Relaxed structures: Fm-3m HoTe(100) on Fm-3m NaBr(100)

1 cell of HoTe(100) on 1 of NaBr(100), with [01-1] along [011]; the film is strained by −3.3% and −3.3% in the plane and +0.5% along its normal. The learned potential PET-MAD placed the film on the substrate, for up to three pairs of terminations. DFT then relaxed up to 6 Å on each side of the interface, with the rest of the substrate held and the rest of the film rigid, and the same atoms of each slab alone.

The interface (7 Br, 4 Ho, 7 Na and 4 Te atoms), relaxed in r2SCAN+rVV10:
22
Lattice="4.165 0 0 0 4.165 0 0 0 44.8" pbc="T T F"
Br 2.084 2.077 6.861
Na 0.003 4.162 6.99
Na 2.091 2.085 9.851
Br 0 4.162 9.889
Na 0 0 12.822
Br 2.083 2.083 12.822
Br 0 0 15.767
Na 2.083 2.083 15.767
Na 0 0 18.712
Br 2.083 2.083 18.712
Br 4.162 4.163 21.638
Na 2.08 2.081 21.704
Na 4.159 4.162 24.525
Br 2.077 2.079 24.688
Te 4.159 4.159 27.59
Ho 2.076 2.077 28.281
Ho 4.159 4.159 30.652
Te 2.076 2.076 31.317
Te 4.157 4.16 33.872
Ho 2.075 2.075 34.731
Ho 4.158 4.16 36.957
Te 2.075 2.079 37.85

The strained slab of Fm-3m HoTe(100) alone (4 Ho and 4 Te atoms), relaxed in r2SCAN+rVV10:
8
Lattice="4.165 0 0 0 4.165 0 0 0 24" pbc="T T F"
Te 4.151 4.154 6.885
Ho 2.068 2.072 7.71
Ho 4.15 4.155 10.002
Te 2.067 2.073 10.725
Te 4.149 4.157 13.282
Ho 2.067 2.072 14.142
Ho 4.15 4.157 16.367
Te 2.067 2.076 17.26
